Relaxed structures: Fm-3m HoAs(100) on Cmmm Ta5B6(111)

6 cells of HoAs(100) on 2 of Ta5B6(111), with [03-1] along [10-1]; the film is strained by +4.0% and −0.5% in the plane and −0.3% along its normal. The learned potential PET-MAD placed the film on the substrate, for up to three pairs of terminations. DFT then relaxed up to 6 Å on each side of the interface, with the rest of the substrate held and the rest of the film rigid, and the same atoms of each slab alone.

The strained slab of Fm-3m HoAs(100) alone (24 As and 24 Ho atoms), relaxed in r2SCAN+rVV10:
48
Lattice="-9.0835 0 0 -3.4563 -11.3575 0 0 0 22.4" pbc="T T F"
As -12.01 -10.247 6.858
As -8.406 -8.354 6.858
As -4.803 -6.462 6.858
As -10.282 -4.569 6.858
As -6.678 -2.676 6.858
As -3.074 -0.783 6.858
Ho -9.271 -11.194 7.021
Ho -5.667 -9.301 7.021
Ho -11.147 -7.408 7.021
Ho -7.543 -5.515 7.021
Ho -3.939 -3.622 7.021
Ho -9.419 -1.729 7.021
As -9.271 -11.195 9.803
Ho -12.011 -10.249 9.759
As -5.667 -9.302 9.803
Ho -8.407 -8.356 9.759
As -11.147 -7.409 9.803
Ho -4.803 -6.463 9.759
As -7.543 -5.516 9.803
Ho -10.283 -4.57 9.759
As -3.939 -3.623 9.803
Ho -6.679 -2.677 9.759
As -9.419 -1.73 9.803
Ho -3.075 -0.784 9.759
As -12.012 -10.251 12.633
As -8.408 -8.358 12.633
As -4.804 -6.465 12.633
As -10.284 -4.572 12.633
As -6.68 -2.679 12.633
As -3.076 -0.786 12.633
Ho -9.27 -11.196 12.663
Ho -5.666 -9.303 12.663
Ho -11.146 -7.41 12.663
Ho -7.542 -5.517 12.663
Ho -3.938 -3.624 12.663
Ho -9.418 -1.731 12.663
Ho -12.012 -10.249 15.448
Ho -8.408 -8.356 15.448
Ho -4.804 -6.463 15.448
Ho -10.284 -4.57 15.448
Ho -6.68 -2.677 15.448
Ho -3.076 -0.784 15.448
As -9.27 -11.195 15.59
As -5.666 -9.302 15.59
As -11.146 -7.409 15.59
As -7.542 -5.516 15.59
As -3.938 -3.624 15.59
As -9.418 -1.731 15.59

The interface (24 As, 72 B, 24 Ho and 60 Ta atoms), relaxed in r2SCAN+rVV10:
180
Lattice="-9.0835 0 0 -3.4563 -11.3575 0 0 0 38.4" pbc="T T F"
B -9.658 -7.585 7.448
B -5.116 -7.585 7.448
Ta -7.391 -8.222 7.512
Ta -2.849 -8.222 7.512
B -11.931 -10.635 7.731
B -7.389 -10.635 7.731
Ta -9.678 -9.993 7.692
Ta -5.136 -9.993 7.692
B -8.471 -3.192 8.113
B -3.929 -3.192 8.113
B -10.735 -6.329 8.234
B -6.193 -6.329 8.234
Ta -6.231 -3.838 8.192
Ta -1.689 -3.838 8.192
Ta -8.472 -5.635 8.36
Ta -3.93 -5.635 8.36
B -5.023 -0.267 8.748
B -0.482 -0.267 8.748
B -9.57 -2.037 8.914
B -5.028 -2.037 8.914
Ta -7.303 -1.131 9.034
Ta -2.761 -1.131 9.034
B -7.302 -7.288 9.64
B -2.76 -7.288 9.64
Ta -9.572 -8.021 9.738
Ta -5.03 -8.021 9.738
B -9.564 -10.536 9.947
B -5.022 -10.536 9.947
Ta -11.84 -9.791 9.91
Ta -7.298 -9.791 9.91
B -6.106 -2.866 10.305
B -1.564 -2.866 10.305
Ta -8.383 -3.6 10.414
Ta -3.841 -3.6 10.414
B -8.39 -6.127 10.643
B -3.848 -6.127 10.643
Ta -10.66 -5.396 10.562
Ta -6.118 -5.396 10.562
Ta -4.943 -0.914 11.234
Ta -0.402 -0.914 11.234
B -7.212 -0.027 11.162
B -2.67 -0.027 11.162
B -7.211 -1.798 11.335
B -2.67 -1.798 11.335
B -9.482 -7.044 11.888
B -4.94 -7.044 11.888
Ta -7.21 -7.779 11.965
Ta -2.668 -7.779 11.965
Ta -9.485 -9.586 12.138
Ta -4.943 -9.586 12.138
B -11.755 -10.31 12.209
B -7.213 -10.31 12.209
Ta -6.027 -3.367 12.642
Ta -1.485 -3.367 12.642
B -8.298 -2.652 12.57
B -3.756 -2.652 12.57
Ta -8.298 -5.162 12.822
Ta -3.756 -5.162 12.822
B -10.569 -5.888 12.895
B -6.027 -5.888 12.895
B -8.298 -11.146 13.423
B -3.756 -11.146 13.423
Ta -7.112 -0.68 13.513
Ta -2.571 -0.68 13.513
B -9.383 -1.571 13.602
B -4.842 -1.571 13.602
B -7.113 -6.829 14.13
B -2.571 -6.829 14.13
Ta -9.383 -7.555 14.203
Ta -4.842 -7.555 14.203
Ta -11.654 -9.35 14.383
Ta -7.112 -9.35 14.383
B -9.383 -10.065 14.455
B -4.842 -10.065 14.455
B -5.927 -2.425 14.828
B -1.385 -2.425 14.828
Ta -8.195 -3.142 14.904
Ta -3.654 -3.141 14.902
Ta -10.465 -4.931 15.081
Ta -5.921 -4.941 15.081
B -8.198 -5.667 15.156
B -3.658 -5.666 15.153
B -10.47 -10.915 15.645
B -5.921 -10.92 15.672
Ta -4.733 -0.46 15.743
Ta -0.194 -0.462 15.75
B -7.013 -1.355 15.847
B -2.459 -1.356 15.847
B -9.295 -6.582 16.401
Ta -7.01 -7.309 16.487
Ta -2.482 -7.296 16.488
B -4.754 -6.598 16.454
Ta -9.284 -9.115 16.616
Ta -4.747 -9.115 16.647
B -11.559 -9.837 16.689
B -7.005 -9.841 16.711
B -8.099 -2.21 17.111
B -3.546 -2.208 17.098
Ta -5.821 -2.92 17.162
Ta -1.282 -2.925 17.188
Ta -8.097 -4.721 17.341
Ta -3.56 -4.713 17.342
B -10.377 -5.428 17.425
B -5.819 -5.447 17.432
B -8.094 -10.68 17.881
B -3.554 -10.694 17.881
Ta -6.897 -0.224 17.925
Ta -2.336 -0.253 17.991
B -9.182 -1.138 18.123
B -4.62 -1.117 18.082
Ta -9.218 -7.095 18.675
Ta -11.461 -8.906 18.797
Ta -6.924 -8.899 18.857
Ta -4.658 -7.069 18.883
B -6.945 -6.407 18.866
B -2.409 -6.404 18.86
B -9.181 -9.514 19.038
B -4.62 -9.541 19.094
Ta -3.464 -2.68 19.443
B -5.7 -1.922 19.363
Ta -7.965 -2.691 19.492
B -1.146 -2.029 19.545
B -8.037 -5.207 19.554
B -3.505 -5.099 19.609
Ta -5.782 -4.441 19.584
Ta -10.297 -4.565 19.667
B -5.714 -10.51 19.996
B -10.254 -10.439 20.044
Ta -12.485 -11.315 20.141
Ta -8.007 -11.269 20.109
B -6.768 -0.777 20.114
B -2.2 -0.82 20.389
Ho -7.715 -6.415 21.898
As -4.965 -7.363 22.032
As -6.859 -3.615 22.021
As -3.473 -1.614 22.021
Ho -11.332 -8.285 22.074
As -8.6 -9.347 22.189
As -10.399 -5.412 22.219
Ho -4.026 -4.65 22.206
Ho -9.804 -2.507 22.204
Ho -5.865 -10.055 22.411
Ho -6.33 -0.769 22.503
As -12.341 -11.037 22.619
As -11.364 -8.262 25.042
Ho -5.025 -7.304 25.039
As -7.751 -6.408 25.017
Ho -6.915 -3.622 25.05
Ho -8.639 -9.213 25.089
Ho -10.47 -5.454 25.062
As -4.155 -4.485 25.077
As -9.654 -2.615 25.095
Ho -3.304 -1.668 25.142
As -5.922 -10.177 25.19
As -6.035 -0.747 25.216
Ho -12.261 -11.12 25.257
As -12.234 -11.13 27.957
Ho -5.888 -10.183 27.987
As -8.63 -9.238 27.957
Ho -11.368 -8.29 27.987
As -5.027 -7.345 27.957
Ho -7.764 -6.397 27.987
As -10.506 -5.452 27.957
Ho -4.16 -4.504 27.987
As -6.902 -3.559 27.957
Ho -9.64 -2.611 27.987
As -3.299 -1.666 27.957
Ho -6.036 -0.718 27.987
Ho -12.234 -11.129 30.772
Ho -8.63 -9.236 30.772
Ho -5.026 -7.343 30.772
Ho -10.506 -5.45 30.772
Ho -6.902 -3.557 30.772
Ho -3.298 -1.664 30.772
As -5.888 -10.182 30.914
As -11.368 -8.289 30.914
As -7.764 -6.396 30.914
As -4.16 -4.503 30.914
As -9.64 -2.61 30.914
As -6.036 -0.718 30.914

The interface (24 As, 72 B, 24 Ho and 60 Ta atoms), relaxed in r2SCAN+rVV10:
180
Lattice="-9.0835 0 0 -3.4563 -11.3575 0 0 0 38.4" pbc="T T F"
B -8.467 -3.171 7.302
B -3.925 -3.171 7.302
Ta -6.206 -3.831 7.382
Ta -1.664 -3.831 7.382
B -10.739 -6.237 7.62
B -6.197 -6.237 7.62
Ta -8.468 -5.592 7.557
Ta -3.926 -5.592 7.557
B -9.569 -1.97 8.027
B -5.027 -1.97 8.027
B -4.982 -0.256 8.155
B -0.44 -0.256 8.155
Ta -7.307 -1.181 8.281
Ta -2.765 -1.181 8.281
B -7.279 -7.332 8.614
B -2.737 -7.332 8.614
B -9.573 -10.488 8.902
B -5.032 -10.488 8.902
Ta -9.556 -7.967 8.87
Ta -5.014 -7.967 8.87
Ta -11.836 -9.813 9.055
Ta -7.294 -9.813 9.055
B -6.107 -2.887 9.507
B -1.565 -2.887 9.507
Ta -8.389 -3.606 9.6
Ta -3.847 -3.606 9.6
B -8.383 -6.116 9.822
B -3.841 -6.116 9.822
Ta -10.658 -5.378 9.778
Ta -6.116 -5.378 9.778
B -7.193 -0.008 10.333
B -2.651 -0.008 10.333
Ta -4.945 -0.916 10.439
Ta -0.403 -0.916 10.439
B -7.207 -1.789 10.52
B -2.666 -1.789 10.52
B -9.472 -7.054 11.029
B -4.93 -7.054 11.029
Ta -7.199 -7.779 11.094
Ta -2.657 -7.779 11.094
B -11.748 -10.301 11.345
B -7.206 -10.301 11.345
Ta -9.47 -9.581 11.267
Ta -4.928 -9.581 11.267
B -8.3 -2.642 11.75
B -3.758 -2.642 11.75
Ta -6.03 -3.365 11.826
Ta -1.488 -3.365 11.826
Ta -8.3 -5.172 12.003
Ta -3.758 -5.172 12.003
B -10.568 -5.906 12.075
B -6.027 -5.906 12.075
B -8.298 -11.146 12.585
B -3.756 -11.146 12.585
Ta -7.112 -0.68 12.675
Ta -2.571 -0.68 12.675
B -9.383 -1.571 12.764
B -4.842 -1.571 12.764
B -7.113 -6.829 13.292
B -2.571 -6.829 13.292
Ta -9.383 -7.555 13.365
Ta -4.842 -7.555 13.365
Ta -11.654 -9.35 13.545
Ta -7.112 -9.35 13.545
B -9.383 -10.065 13.617
B -4.842 -10.065 13.617
B -5.927 -2.425 13.99
B -1.385 -2.425 13.99
Ta -8.198 -3.14 14.062
Ta -3.656 -3.14 14.062
Ta -10.469 -4.936 14.242
Ta -5.927 -4.936 14.242
B -8.198 -5.662 14.315
B -3.656 -5.662 14.315
B -10.469 -10.92 14.842
B -5.927 -10.92 14.842
Ta -4.731 -0.46 14.934
Ta -0.195 -0.459 14.934
B -7.011 -1.349 15.027
B -2.474 -1.348 15.03
B -9.274 -6.587 15.528
B -4.733 -6.582 15.525
Ta -7.001 -7.329 15.602
Ta -2.455 -7.329 15.595
B -11.548 -9.866 15.846
Ta -9.27 -9.126 15.783
Ta -4.732 -9.132 15.779
B -7.003 -9.857 15.856
Ta -1.293 -2.905 16.345
B -8.101 -2.195 16.293
B -3.561 -2.2 16.311
Ta -5.826 -2.902 16.365
Ta -8.098 -4.709 16.521
Ta -3.561 -4.711 16.517
B -10.373 -5.433 16.577
B -5.835 -5.434 16.58
B -8.097 -10.702 17.118
B -3.567 -10.711 17.112
Ta -6.89 -0.23 17.18
Ta -2.368 -0.226 17.2
B -9.191 -1.131 17.305
B -4.631 -1.136 17.316
Ta -9.166 -7.09 17.841
Ta -4.633 -7.115 17.815
B -6.9 -6.374 17.767
B -2.365 -6.369 17.756
Ta -11.451 -8.889 17.981
Ta -6.916 -8.873 18.012
B -9.182 -9.617 18.105
B -4.646 -9.626 18.104
Ta -8.008 -2.659 18.623
Ta -10.309 -4.511 18.724
Ta -5.75 -4.519 18.746
Ta -3.471 -2.684 18.693
B -1.196 -2 18.687
B -3.474 -5.212 18.931
B -5.735 -2.066 18.905
B -8.031 -5.104 18.979
Ta -8.029 -11.31 19.411
Ta -3.469 -11.349 19.411
B -10.282 -10.478 19.421
B -5.739 -10.48 19.518
B -2.285 -0.854 19.471
B -6.821 -0.847 19.473
B -4.504 -6.279 19.939
B -9.093 -6.154 19.932
Ta -2.254 -6.913 20.041
Ta -6.811 -6.797 20.051
B -11.391 -9.335 20.165
B -6.827 -9.232 20.259
Ta -9.127 -8.663 20.288
Ta -4.567 -8.653 20.273
Ho -5.794 -2.307 21.722
As -8.599 -1.443 21.974
As -8.408 -10.785 22.145
Ho -9.425 -4.365 22.14
As -3.069 -3.286 22.052
Ho -2.194 -0.404 22.103
As -6.738 -5.234 22.334
Ho -11.207 -9.996 22.509
As -10.261 -7.199 22.451
Ho -4.07 -6.015 22.502
As -4.709 -9 22.752
Ho -7.327 -8.054 22.754
As -9.448 -4.244 25.138
Ho -3.092 -3.26 25.116
As -5.834 -2.356 25.074
Ho -8.402 -10.957 25.215
Ho -6.701 -5.131 25.23
Ho -8.566 -1.457 25.158
As -2.215 -0.499 25.166
As -11.116 -9.994 25.314
Ho -10.3 -7.092 25.269
As -3.948 -6.119 25.295
Ho -4.782 -9.04 25.387
As -7.569 -8.069 25.402
As -8.419 -10.896 28.091
Ho -11.157 -9.948 28.121
As -4.815 -9.003 28.091
Ho -7.553 -8.055 28.121
As -10.295 -7.11 28.091
Ho -3.949 -6.162 28.121
As -6.691 -5.217 28.091
Ho -9.429 -4.269 28.121
As -3.087 -3.324 28.091
Ho -5.825 -2.377 28.121
As -8.567 -1.431 28.091
Ho -2.221 -0.484 28.121
Ho -8.419 -10.894 30.907
Ho -4.815 -9.001 30.907
Ho -10.295 -7.108 30.907
Ho -6.691 -5.215 30.907
Ho -3.087 -3.322 30.907
Ho -8.567 -1.429 30.907
As -11.156 -9.947 31.049
As -7.553 -8.055 31.049
As -3.949 -6.162 31.049
As -9.428 -4.269 31.049
As -5.824 -2.376 31.049
As -2.221 -0.483 31.049
